Relaxed point defects in AlTaO4 (C2/m)

Each is one defect in a periodic cell, named by the atoms that it adds and removes. Nearby atoms may have rearranged, and its site needn't be the most stable one. Unless it was free, the lattice is the bulk crystal's, which may come from another functional.

O in place of one Al atom (Al15O65Ta16, charge -2, atomic moments summing to 0.8 μB), loosely relaxed in r2SCAN:
96
Lattice="1.9554 7.5567 -6.1536 1.9554 -7.5567 -6.1536 -10.176 0 -6.1407" pbc="T T T"
O -6.369 -0.004 -16.11
Al -3.974 -1.804 -14.306
Al -3.975 1.805 -14.305
O -4.349 0 -14.222
O -5.927 -1.913 -14.14
O 0.147 -0.001 -14.137
O -5.928 1.913 -14.142
Ta -6.375 0 -13.992
Ta -6.39 -3.77 -13.908
Ta -6.39 3.77 -13.908
O -3.812 -1.954 -12.466
O 2.261 -0.001 -12.46
O -3.813 1.954 -12.466
O -6.6 0 -12.159
O -6.53 -3.778 -12.106
O -0.473 -1.885 -12.124
O -0.472 1.882 -12.124
O -6.53 3.775 -12.106
Ta -3.935 -1.889 -10.672
Ta -3.935 1.887 -10.673
Ta -4.027 -5.701 -10.612
Ta 2.117 -0.002 -10.624
Ta -4.026 5.698 -10.613
O 1.607 -1.905 -10.452
O -4.461 -0.001 -10.506
O 1.608 1.903 -10.452
O -4.395 -3.718 -10.42
Al -6.387 0 -10.375
O -4.395 3.716 -10.42
Al -6.361 -3.758 -10.279
Al -0.334 -1.882 -10.316
Al -0.334 1.88 -10.316
Al -6.36 3.758 -10.278
O 0.03 -3.77 -10.078
O -6.041 -1.875 -10.089
O 0.001 -0.001 -10.074
O -6.04 1.874 -10.089
O 0.03 3.767 -10.078
O -5.939 -5.549 -10.031
O -2.183 -5.534 -9.99
O -8.215 -3.746 -10.038
O -2.147 -1.868 -10.029
O -8.257 0 -10.036
O -2.148 1.867 -10.029
O -8.215 3.747 -10.039
O -5.938 5.549 -10.032
O -2.182 5.532 -9.989
O 1.981 -3.79 -8.385
O -4.097 -1.855 -8.358
O -6.28 -0.001 -8.387
O 1.931 -0.001 -8.368
O -4.096 1.853 -8.358
O 1.981 3.789 -8.385
O -4.094 -5.661 -8.316
O -0.21 -5.667 -8.347
O -6.311 -3.722 -8.303
O -0.22 -1.893 -8.329
O -0.219 1.891 -8.329
O -6.309 3.723 -8.304
O -4.094 5.66 -8.316
O -0.21 5.666 -8.347
Al 0.157 -3.776 -8.106
Al -5.912 -1.871 -8.089
Al 0.147 -0.001 -8.126
Al -5.912 1.87 -8.09
Al 0.157 3.775 -8.106
O -7.919 -1.861 -7.956
Ta -8.376 0.001 -7.973
O -1.801 -0.001 -7.951
O -7.915 1.862 -7.962
O -1.787 -3.766 -7.923
O -1.787 3.764 -7.923
Ta -2.304 -5.662 -7.787
Ta -2.306 -1.888 -7.773
Ta -2.306 1.887 -7.773
Ta -2.304 5.661 -7.787
O 0.322 -3.785 -6.294
O -5.838 -1.865 -6.282
O 0.255 -0.001 -6.312
O -5.839 1.864 -6.281
O 0.322 3.783 -6.294
O -9.21 0.034 -6.118
O -2.474 -1.89 -5.967
O -2.474 1.888 -5.967
O -7.885 0.005 -5.942
Ta 0.166 -3.785 -4.487
Ta 0.065 -0.002 -4.519
Ta 0.166 3.782 -4.486
O -0.373 -1.897 -4.332
O -0.373 1.895 -4.331
Al -2.35 -1.922 -4.156
O -5.972 -0.001 -4.154
Al -2.351 1.92 -4.156
O -1.982 -0.001 -3.969
O -0.041 -0.003 -2.349
Al -1.831 -0.001 -1.948

O in place of one Al atom (Al15O65Ta16, charge -4, atomic moments summing to 0.9 μB), loosely relaxed in r2SCAN:
96
Lattice="1.9554 7.5567 -6.1536 1.9554 -7.5567 -6.1536 -10.176 0 -6.1407" pbc="T T T"
O -6.394 0.001 -16.064
Al -4.004 -1.819 -14.316
Al -4.004 1.819 -14.316
O -4.36 0 -14.217
O 0.126 0 -14.157
O -5.951 -1.921 -14.136
O -5.95 1.921 -14.136
Ta -6.382 0 -13.971
Ta -6.4 -3.797 -13.919
Ta -6.4 3.797 -13.919
O -3.844 -1.962 -12.475
O 2.147 0.001 -12.454
O -3.843 1.961 -12.474
O -0.476 -1.886 -12.163
O -0.476 1.885 -12.163
O -6.554 -3.771 -12.112
O -6.577 0 -12.134
O -6.554 3.77 -12.112
Ta -4.125 -5.819 -10.712
Ta -3.953 -1.921 -10.678
Ta -3.952 1.92 -10.677
Ta -4.124 5.818 -10.713
Ta 2.113 0 -10.617
O -4.439 0 -10.509
O -4.41 -3.769 -10.448
O 1.6 -1.91 -10.448
O 1.599 1.909 -10.448
O -4.41 3.768 -10.448
Al -6.365 -3.773 -10.289
Al -0.339 -1.878 -10.349
Al -6.397 0 -10.319
Al -0.339 1.878 -10.349
Al -6.365 3.772 -10.289
O -5.988 -5.581 -10.059
O 0.017 -3.769 -10.095
O -6.032 -1.891 -10.097
O -2.148 -1.876 -10.055
O 0.001 0 -10.074
O -6.032 1.891 -10.097
O -2.148 1.876 -10.055
O 0.017 3.769 -10.095
O -5.987 5.581 -10.059
O -2.233 -5.52 -10.019
O -8.23 -3.738 -10.049
O -8.217 0 -10.035
O -8.23 3.737 -10.05
O -2.233 5.519 -10.019
O -0.229 -5.662 -8.364
O 1.966 -3.804 -8.388
O -4.081 -1.881 -8.402
O -6.199 0 -8.375
O -4.081 1.88 -8.402
O 1.966 3.803 -8.388
O -0.229 5.662 -8.364
O -4.142 -5.619 -8.313
O -6.318 -3.748 -8.333
O -0.224 -1.894 -8.333
O 1.915 0 -8.331
O -0.224 1.894 -8.333
O -6.318 3.747 -8.334
O -4.142 5.619 -8.312
Al 0.138 -3.79 -8.121
Al -5.907 -1.865 -8.105
Al 0.14 0 -8.076
Al -5.907 1.864 -8.105
Al 0.138 3.79 -8.121
O -1.806 0 -7.964
Ta -2.349 -5.672 -7.851
O -1.794 -3.767 -7.937
O -7.865 -1.871 -7.924
O -7.866 1.87 -7.923
O -1.794 3.766 -7.936
Ta -2.349 5.673 -7.851
Ta -2.303 -1.893 -7.79
Ta -2.303 1.893 -7.79
Ta -8.348 -0.001 -7.541
O 0.307 -3.781 -6.305
O -5.674 -2.002 -6.326
O 0.241 0 -6.256
O -5.673 2.003 -6.326
O 0.307 3.781 -6.305
O -9.396 -0.008 -6.07
O -2.478 -1.88 -5.983
O -2.478 1.879 -5.983
O -7.233 0.001 -5.875
Ta 0.149 -3.768 -4.492
Ta 0.149 3.767 -4.493
Ta 0.156 -0.001 -4.418
O -0.382 -1.896 -4.326
O -0.382 1.896 -4.326
Al -2.391 -1.891 -4.167
Al -2.391 1.89 -4.167
O -5.744 -0.001 -3.902
O -1.992 0 -3.945
O -0.003 0.001 -2.295
Al -1.801 0 -1.951

O in place of one Ta atom (Al16O65Ta15, charge +1, atomic moments summing to 1.7 μB), loosely relaxed in r2SCAN:
96
Lattice="1.9554 7.5567 -6.1536 1.9554 -7.5567 -6.1536 -10.176 0 -6.1407" pbc="T T T"
Al -4.442 -0.004 -16.508
O -6.208 -0.024 -16.324
O -4.062 -0.005 -14.568
Al -3.928 -1.958 -14.277
O -5.823 1.927 -14.26
Al -3.939 1.944 -14.275
O -5.822 -1.917 -14.218
O 0.155 0 -14.146
Ta -6.409 -3.795 -13.966
Ta -6.411 3.765 -13.959
O -7.048 0.051 -13.626
O -3.822 -1.912 -12.483
O 2.259 0 -12.472
O -3.805 1.904 -12.479
O -7.316 0.062 -12.384
O -6.537 -3.694 -12.155
O -0.464 -1.859 -12.118
O -0.465 1.859 -12.121
O -6.551 3.697 -12.147
Ta -3.945 -1.89 -10.671
Ta 2.207 0 -10.659
Ta -3.942 1.883 -10.673
Ta -3.937 -5.663 -10.648
O -4.55 -0.004 -10.601
Ta -3.935 5.654 -10.647
O -4.444 -3.766 -10.478
O -4.445 3.759 -10.478
O 1.64 -1.88 -10.439
O 1.641 1.881 -10.446
Al -6.396 -3.761 -10.332
Al -0.314 -1.868 -10.304
Al -0.313 1.87 -10.307
Al -6.395 3.753 -10.331
Al -6.379 -0.002 -10.182
O -6.024 -5.647 -10.116
O 0.037 -3.762 -10.093
O -6.051 -1.865 -10.132
O -2.156 -1.852 -10.067
O -8.198 -0.006 -10.073
O -6.052 1.858 -10.128
O -2.154 1.851 -10.064
O 0.036 3.762 -10.093
O -6.027 5.639 -10.105
O -2.152 -5.664 -10.048
O -8.215 -3.782 -10.045
O 0.085 0 -10.002
O -8.215 3.804 -10.03
O -2.151 5.661 -10.048
O -4.084 -5.66 -8.393
O 1.972 -3.786 -8.393
O -6.248 -3.749 -8.375
O -4.103 -1.866 -8.426
O -4.101 1.857 -8.424
O -6.248 3.734 -8.372
O 1.97 3.778 -8.395
O -4.078 5.651 -8.391
O -0.216 -5.664 -8.348
O -0.236 -1.89 -8.322
O -6.26 -0.006 -8.319
O 1.989 0.036 -8.332
O -0.239 1.891 -8.322
O -0.216 5.663 -8.348
Al 0.149 -3.779 -8.117
Al -5.904 -1.9 -8.094
Al 0.058 0.003 -8.083
Al -5.901 1.889 -8.096
Al 0.149 3.778 -8.118
O -1.813 -3.78 -7.976
O -7.845 -1.897 -7.967
O -1.842 -0.001 -7.971
O -7.847 1.879 -7.969
O -1.813 3.78 -7.974
Ta -2.286 -5.673 -7.772
Ta -2.316 -1.897 -7.78
Ta -8.36 -0.012 -7.792
Ta -2.316 1.896 -7.78
Ta -2.282 5.673 -7.77
O 0.301 -3.789 -6.31
O -5.746 -1.895 -6.296
O 0.202 -0.002 -6.296
O -5.747 1.885 -6.297
O 0.301 3.791 -6.309
O -2.458 -1.902 -5.979
O -8.444 -0.006 -5.997
O -2.455 1.901 -5.978
Ta 0.156 -3.791 -4.507
Ta 0.142 -0.002 -4.492
Ta 0.151 3.791 -4.505
O -0.34 -1.895 -4.31
O -6.404 -0.005 -4.292
O -0.337 1.895 -4.31
Al -2.288 -1.899 -4.168
Al -2.289 1.897 -4.167
O -1.919 0 -3.937
O 0.025 -0.003 -2.246
Al -1.805 0 -1.967

O in place of one Ta atom (Al16O65Ta15, charge -1, atomic moments summing to 1.7 μB), loosely relaxed in r2SCAN:
96
Lattice="1.9554 7.5567 -6.1536 1.9554 -7.5567 -6.1536 -10.176 0 -6.1407" pbc="T T T"
Al -4.438 -0.001 -16.502
O -6.202 -0.001 -16.321
O -4.073 -0.001 -14.554
Al -3.979 -1.962 -14.277
Al -3.979 1.961 -14.277
O -5.786 -1.976 -14.116
O 0.147 -0.001 -14.136
O -5.786 1.975 -14.116
Ta -6.375 -3.715 -13.951
Ta -6.375 3.714 -13.95
O -7.058 -0.001 -13.597
O -3.707 -1.942 -12.477
O -3.707 1.941 -12.477
O 2.239 0 -12.441
O -7.34 -0.007 -12.341
O -6.528 -3.819 -12.137
O -0.477 -1.864 -12.12
O -0.477 1.862 -12.12
O -6.528 3.818 -12.136
Ta -3.95 -5.66 -10.663
Ta -3.937 -1.89 -10.692
O -4.541 -0.001 -10.661
Ta -3.937 1.888 -10.692
Ta -3.95 5.657 -10.663
Ta 2.215 -0.001 -10.614
O -4.421 -3.763 -10.482
O -4.422 3.761 -10.482
Al -6.398 -3.765 -10.351
O 1.627 -1.882 -10.449
O 1.628 1.88 -10.449
Al -6.398 3.764 -10.351
Al -0.315 -1.87 -10.303
Al -6.4 -0.001 -10.284
Al -0.315 1.868 -10.303
O -6.04 -1.858 -10.184
O -6.041 1.856 -10.184
O -6.003 -5.654 -10.114
O 0.019 -3.764 -10.083
O -8.216 -3.749 -10.07
O -8.22 -0.001 -10.071
O -8.216 3.748 -10.07
O 0.019 3.763 -10.083
O -6.003 5.652 -10.114
O -2.158 -5.663 -10.043
O -2.151 -1.845 -10.049
O 0.063 -0.001 -10.006
O -2.151 1.844 -10.049
O -2.158 5.662 -10.043
O -4.091 -5.661 -8.396
O 1.971 -3.754 -8.408
O -6.214 -3.711 -8.401
O -4.104 -1.841 -8.431
O -6.25 -0.001 -8.378
O -4.104 1.839 -8.431
O -6.214 3.71 -8.401
O 1.971 3.752 -8.408
O -4.091 5.659 -8.396
O -0.223 -5.664 -8.336
O -0.246 -1.893 -8.315
O 1.938 -0.001 -8.342
O -0.246 1.892 -8.315
O -0.222 5.663 -8.336
Al 0.164 -3.775 -8.106
Al -5.922 -1.882 -8.128
Al 0.082 -0.001 -8.074
Al -5.922 1.88 -8.128
Al 0.164 3.773 -8.106
O -1.828 -3.779 -7.972
O -7.834 -1.875 -8
O -1.841 -0.001 -7.966
O -7.834 1.874 -8
O -1.828 3.778 -7.972
Ta -2.303 -5.669 -7.775
Ta -2.323 -1.895 -7.785
Ta -8.347 -0.001 -7.796
Ta -2.323 1.895 -7.786
Ta -2.303 5.668 -7.775
O 0.279 -3.784 -6.298
O -5.737 -1.867 -6.312
O 0.17 0 -6.282
O -5.737 1.866 -6.312
O 0.279 3.783 -6.298
O -2.469 -1.898 -5.977
O -8.417 -0.001 -5.993
O -2.469 1.896 -5.977
Ta 0.161 -3.79 -4.483
Ta 0.128 -0.001 -4.476
Ta 0.161 3.787 -4.483
O -0.362 -1.894 -4.303
O -6.383 -0.001 -4.288
O -0.363 1.893 -4.303
Al -2.299 -1.903 -4.161
Al -2.299 1.901 -4.161
O -1.936 -0.001 -3.925
O 0.015 -0.001 -2.235
Al -1.804 -0.001 -1.936

O in place of one Ta atom (Al16O65Ta15, charge -3), loosely relaxed in r2SCAN:
96
Lattice="1.9554 7.5567 -6.1536 1.9554 -7.5567 -6.1536 -10.176 0 -6.1407" pbc="T T T"
O -6.188 0.021 -16.388
Al -4.407 0.012 -16.433
O -4.041 0.015 -14.633
Al -4.028 -1.755 -14.296
Al -4 1.788 -14.292
O -5.835 -1.96 -14.208
O -5.799 2.01 -14.168
O 0.12 -0.008 -14.135
Ta -6.367 -3.671 -13.959
Ta -6.363 3.724 -13.953
O -7.113 0.409 -13.308
O -3.74 -1.891 -12.491
O -3.726 1.896 -12.482
O 2.161 -0.008 -12.372
O -6.81 -0.42 -12.237
O -6.505 -3.777 -12.135
O -0.513 -1.894 -12.13
O -0.499 1.875 -12.123
O -6.52 3.823 -12.136
Ta -3.945 -5.651 -10.685
Ta -3.956 -1.871 -10.705
Ta -3.953 1.877 -10.697
Ta -3.953 5.661 -10.682
O -4.52 0.004 -10.598
O -4.403 -3.745 -10.487
O 1.598 -1.906 -10.46
Ta 2.212 -0.013 -10.499
O -4.415 3.751 -10.49
Al -6.467 -0.01 -10.427
O 1.61 1.881 -10.426
Al -6.383 -3.767 -10.339
Al -0.334 -1.868 -10.315
Al -0.327 1.849 -10.307
Al -6.391 3.783 -10.341
O -5.976 -5.642 -10.161
O -6.034 -1.862 -10.151
O -6.05 1.859 -10.207
O -5.982 5.662 -10.16
O -0.002 -3.779 -10.084
O -8.219 -3.742 -10.095
O -2.166 -1.855 -10.051
O -8.225 3.738 -10.102
O 0.006 3.762 -10.082
O -2.152 -5.653 -10.043
O -8.265 0.031 -10.038
O -0.005 -0.012 -10.031
O -2.16 1.849 -10.046
O -2.155 5.64 -10.044
O -4.083 -5.611 -8.408
O 1.963 -3.777 -8.416
O -6.225 -3.713 -8.412
O -4.097 -1.831 -8.416
O 1.912 -0.127 -8.356
O -6.272 0.012 -8.385
O -4.105 1.842 -8.425
O -6.238 3.723 -8.424
O 1.968 3.776 -8.413
O -4.093 5.619 -8.409
O -0.229 -5.674 -8.324
O -0.259 -1.909 -8.321
O -0.243 1.886 -8.317
O -0.229 5.658 -8.325
Al -5.93 -1.87 -8.157
Al -5.94 1.887 -8.156
Al 0.161 -3.78 -8.108
Al 0.14 -0.014 -8.076
Al 0.163 3.766 -8.107
O -1.826 -3.782 -7.966
O -7.843 -1.863 -8.008
O -7.851 1.889 -7.996
O -1.823 3.767 -7.971
O -1.823 -0.005 -7.946
Ta -2.318 -5.672 -7.783
Ta -2.316 -1.895 -7.788
Ta -8.341 0.016 -7.773
Ta -2.319 1.882 -7.792
Ta -2.327 5.658 -7.788
O 0.268 -3.791 -6.295
O -5.735 -1.908 -6.334
O 0.218 -0.006 -6.265
O -5.729 1.922 -6.337
O 0.27 3.765 -6.299
O -2.463 -1.898 -5.973
O -8.369 0.007 -5.973
O -2.469 1.883 -5.979
Ta 0.153 -3.801 -4.474
Ta 0.11 -0.005 -4.463
Ta 0.149 3.784 -4.478
O -6.272 0.006 -4.378
O -0.371 -1.901 -4.299
O -0.382 1.886 -4.3
Al -2.302 -1.902 -4.15
Al -2.304 1.887 -4.154
O -1.951 -0.008 -3.913
O -0.002 -0.005 -2.187
Al -1.817 -0.009 -1.865

O in place of one Ta atom (Al16O65Ta15, charge -5), loosely relaxed in r2SCAN:
96
Lattice="1.9554 7.5567 -6.1536 1.9554 -7.5567 -6.1536 -10.176 0 -6.1407" pbc="T T T"
O -6.187 0.079 -16.456
Al -4.405 0.032 -16.417
O -4.047 0.017 -14.594
O -5.942 -1.761 -14.428
Al -3.989 -1.751 -14.297
Al -4.047 1.792 -14.257
O 0.095 0.01 -14.184
O -5.884 1.938 -14.08
Ta -6.448 -3.632 -13.879
Ta -6.401 3.676 -13.949
O -6.636 -1.831 -13.105
O -3.819 -1.955 -12.525
O -3.739 2.02 -12.488
O 2.107 0.003 -12.405
O -0.586 -1.866 -12.157
O -0.597 1.884 -12.156
O -6.576 -4.102 -12.098
O -6.583 3.821 -12.128
O -5.169 0.042 -11.251
Ta -4.021 -1.628 -10.753
Ta -3.991 -5.583 -10.664
Ta -4.006 1.677 -10.737
Ta -3.983 5.616 -10.675
O -4.463 -3.71 -10.49
O 1.551 -1.896 -10.507
O -3.002 0.014 -10.52
O 1.53 1.92 -10.533
O -4.483 3.751 -10.466
Ta 2.187 0.021 -10.449
Al -0.447 1.869 -10.35
Al -6.386 -3.788 -10.333
Al -0.445 -1.848 -10.349
Al -6.403 3.79 -10.328
O -8.287 0.011 -10.184
Al -6.536 0.019 -10.19
O -6.008 -5.654 -10.082
O -2.179 -5.618 -10.067
O -8.244 -3.759 -10.072
O 0.007 -3.782 -10.109
O -6.102 -1.859 -10.105
O -0.172 0.009 -10.134
O -6.112 1.901 -10.068
O -8.247 3.793 -10.067
O 0.003 3.806 -10.114
O -2.175 5.64 -10.073
O -6.035 5.674 -10.123
O -2.221 -2.196 -10.007
O -2.216 2.223 -9.989
O 1.851 0.036 -8.581
O -0.241 -5.669 -8.368
O -4.104 -5.593 -8.412
O 1.945 -3.81 -8.43
O -6.285 -3.741 -8.385
O -0.267 -1.891 -8.37
O -4.164 -1.736 -8.445
O -4.171 1.793 -8.426
O -0.27 1.912 -8.367
O 1.942 3.772 -8.435
O -4.098 5.615 -8.42
O -0.241 5.688 -8.367
O -6.326 0.017 -8.349
O -6.342 3.818 -8.336
Al 0.142 0.014 -8.204
Al 0.131 -3.767 -8.133
Al -5.976 -1.913 -8.137
Al -5.996 1.954 -8.12
Al 0.137 3.779 -8.134
O -7.898 -1.862 -8.006
O -1.844 0.013 -7.982
O -7.923 1.886 -8.021
O -1.807 -3.787 -7.903
Ta -2.351 -1.879 -7.892
Ta -2.352 1.903 -7.88
O -1.803 3.809 -7.899
Ta -2.34 -5.655 -7.8
Ta -8.402 0.019 -7.762
Ta -2.326 5.677 -7.802
O 0.209 0.01 -6.358
O 0.304 -3.753 -6.321
O -5.777 -1.929 -6.336
O -5.784 1.943 -6.327
O 0.306 3.78 -6.319
O -2.49 -1.889 -6.048
O -8.395 0.012 -5.978
O -2.49 1.912 -6.037
Ta 0.06 0.01 -4.563
Ta 0.129 -3.803 -4.502
Ta 0.135 3.822 -4.5
O -0.387 -1.881 -4.356
O -6.32 0.008 -4.384
O -0.387 1.9 -4.359
Al -2.329 -1.894 -4.221
Al -2.331 1.915 -4.213
O -1.973 0.009 -3.997
O -0.029 0.007 -2.247
Al -1.839 0.012 -1.864

O in place of one Ta atom (Al16O65Ta15, charge +2, atomic moments summing to 2.5 μB), loosely relaxed in r2SCAN:
96
Lattice="1.9554 7.5567 -6.1536 1.9554 -7.5567 -6.1536 -10.176 0 -6.1407" pbc="T T T"
Al -4.451 -0.002 -16.499
O -6.223 -0.002 -16.251
O -4.039 -0.001 -14.566
Al -3.9 -1.956 -14.29
Al -3.9 1.953 -14.29
O 0.174 -0.001 -14.151
O -5.799 -1.871 -14.069
O -5.799 1.868 -14.079
Ta -6.408 -3.807 -13.964
Ta -6.408 3.805 -13.964
O -7.102 0.006 -13.662
O -3.854 -1.915 -12.494
O 2.296 -0.001 -12.496
O -3.855 1.912 -12.495
O -7.337 0.026 -12.433
O -6.542 -3.71 -12.152
O -6.542 3.703 -12.153
O -0.449 -1.859 -12.126
O -0.449 1.857 -12.126
Ta -3.952 -1.892 -10.671
Ta 2.209 -0.001 -10.696
Ta -3.952 1.889 -10.672
Ta -3.93 -5.665 -10.646
O -4.557 -0.002 -10.599
Ta -3.93 5.661 -10.646
O -4.45 -3.768 -10.479
O -4.451 3.764 -10.479
O 1.647 -1.87 -10.437
O 1.647 1.868 -10.439
Al -6.397 -3.767 -10.327
Al -0.318 -1.871 -10.316
Al -0.318 1.869 -10.316
Al -6.398 3.764 -10.328
O -2.144 -5.666 -10.056
O -6.029 -5.647 -10.093
O 0.048 -3.758 -10.099
O -6.059 -1.866 -10.128
O -2.163 -1.857 -10.084
O -8.188 -0.004 -10.096
Al -6.37 -0.002 -10.148
O -6.06 1.863 -10.128
O -2.163 1.855 -10.085
O 0.047 3.756 -10.099
O -6.03 5.644 -10.093
O -2.145 5.664 -10.056
O -8.217 -3.839 -10.02
O 0.09 -0.001 -10.013
O -8.217 3.839 -10.02
O -0.204 -5.662 -8.359
O -4.065 -5.649 -8.392
O 1.976 -3.764 -8.387
O -6.255 -3.745 -8.363
O -4.109 -1.871 -8.436
O -4.11 1.867 -8.437
O -6.255 3.742 -8.364
O 1.976 3.762 -8.387
O -4.065 5.646 -8.392
O -0.205 5.66 -8.359
O -0.243 -1.885 -8.331
O -6.265 -0.001 -8.299
O 1.961 0.012 -8.339
O -0.245 1.884 -8.33
Al 0.148 -3.777 -8.123
Al -5.9 -1.899 -8.085
Al -0.001 0 -8.095
Al -5.901 1.896 -8.085
Al 0.147 3.776 -8.122
O -1.803 -3.78 -7.985
O -7.857 -1.885 -7.968
O -1.871 -0.001 -7.984
O -7.858 1.882 -7.969
O -1.804 3.779 -7.984
Ta -2.266 -5.675 -7.776
Ta -2.325 -1.906 -7.785
Ta -8.371 -0.001 -7.781
Ta -2.326 1.905 -7.785
Ta -2.266 5.674 -7.776
O 0.306 -3.796 -6.313
O -5.749 -1.89 -6.295
O 0.205 -0.004 -6.314
O -5.749 1.888 -6.295
O 0.306 3.796 -6.313
O -2.452 -1.909 -5.986
O -8.481 -0.002 -5.988
O -2.453 1.906 -5.986
Ta 0.155 -3.796 -4.514
Ta 0.147 -0.002 -4.503
Ta 0.155 3.793 -4.514
O -0.323 -1.9 -4.315
O -6.413 -0.002 -4.292
O -0.322 1.897 -4.317
Al -2.283 -1.901 -4.176
Al -2.282 1.899 -4.176
O -1.908 -0.001 -3.954
O 0.033 -0.001 -2.266
Al -1.795 -0.001 -1.99

O in place of one Ta atom (Al16O65Ta15, charge -2, atomic moments summing to 0.9 μB), loosely relaxed in r2SCAN:
96
Lattice="1.9554 7.5567 -6.1536 1.9554 -7.5567 -6.1536 -10.176 0 -6.1407" pbc="T T T"
O -6.213 0.013 -16.365
Al -4.421 0.008 -16.426
O -4.065 0.008 -14.624
Al -4.018 -1.761 -14.292
Al -4.005 1.777 -14.29
O -5.837 -1.946 -14.149
O 0.143 -0.007 -14.146
O -5.814 1.981 -14.141
Ta -6.366 -3.679 -13.953
Ta -6.356 3.712 -13.955
O -7.486 0.43 -13.267
O -3.733 -1.891 -12.485
O -3.721 1.902 -12.482
O -7.12 -0.461 -12.403
O 2.222 -0.002 -12.442
O -6.508 -3.782 -12.134
O -0.479 -1.872 -12.129
O -0.474 1.855 -12.123
O -6.514 3.805 -12.136
Ta -3.943 -5.657 -10.673
Ta -3.942 -1.881 -10.7
Ta -3.941 1.888 -10.699
Ta -3.945 5.665 -10.671
O -4.541 0.004 -10.63
Ta 2.21 -0.004 -10.621
O -4.409 -3.744 -10.486
O -4.415 3.753 -10.488
O 1.624 -1.881 -10.443
O 1.629 1.87 -10.427
Al -6.38 -3.774 -10.341
Al -0.323 -1.874 -10.314
Al -6.394 -0.001 -10.258
Al -0.317 1.859 -10.306
Al -6.385 3.788 -10.343
O -5.98 -5.647 -10.151
O -6.035 -1.85 -10.168
O -6.04 1.857 -10.189
O -5.985 5.661 -10.152
O -8.211 -3.752 -10.086
O 0.015 -3.766 -10.087
O -2.155 -1.851 -10.052
O -8.211 0.023 -10.111
O -8.215 3.76 -10.087
O 0.021 3.755 -10.085
O -2.146 -5.647 -10.042
O 0.047 -0.011 -10.007
O -2.152 1.847 -10.047
O -2.147 5.64 -10.042
O -4.074 -5.618 -8.405
O 1.97 -3.762 -8.422
O -6.228 -3.722 -8.412
O -4.102 -1.843 -8.423
O -6.247 0.01 -8.361
O -4.104 1.856 -8.425
O -6.241 3.74 -8.416
O 1.977 3.758 -8.419
O -4.079 5.621 -8.406
O -0.216 -5.67 -8.343
O -0.257 -1.903 -8.317
O -0.238 1.882 -8.315
O -0.212 5.661 -8.342
O 1.923 -0.151 -8.23
Al 0.17 -3.783 -8.106
Al -5.925 -1.901 -8.129
Al 0.072 -0.015 -8.078
Al -5.932 1.919 -8.129
Al 0.175 3.772 -8.105
O -1.817 -3.784 -7.967
O -7.831 -1.855 -8.003
O -1.843 -0.005 -7.957
O -7.836 1.877 -7.997
O -1.808 3.771 -7.969
Ta -2.308 -5.675 -7.785
Ta -2.322 -1.906 -7.788
Ta -8.335 0.013 -7.765
Ta -2.322 1.895 -7.791
Ta -2.31 5.663 -7.79
O 0.279 -3.802 -6.294
O -5.728 -1.914 -6.321
O 0.182 0.002 -6.272
O -5.726 1.929 -6.322
O 0.285 3.784 -6.294
O -2.46 -1.906 -5.979
O -8.396 0.006 -5.97
O -2.464 1.895 -5.983
Ta 0.166 -3.795 -4.476
Ta 0.131 -0.002 -4.463
Ta 0.162 3.787 -4.477
O -6.284 0.004 -4.374
O -0.355 -1.898 -4.312
O -0.363 1.891 -4.311
Al -2.294 -1.911 -4.16
Al -2.297 1.901 -4.163
O -1.934 -0.005 -3.927
O 0.026 -0.002 -2.232
Al -1.803 -0.004 -1.938
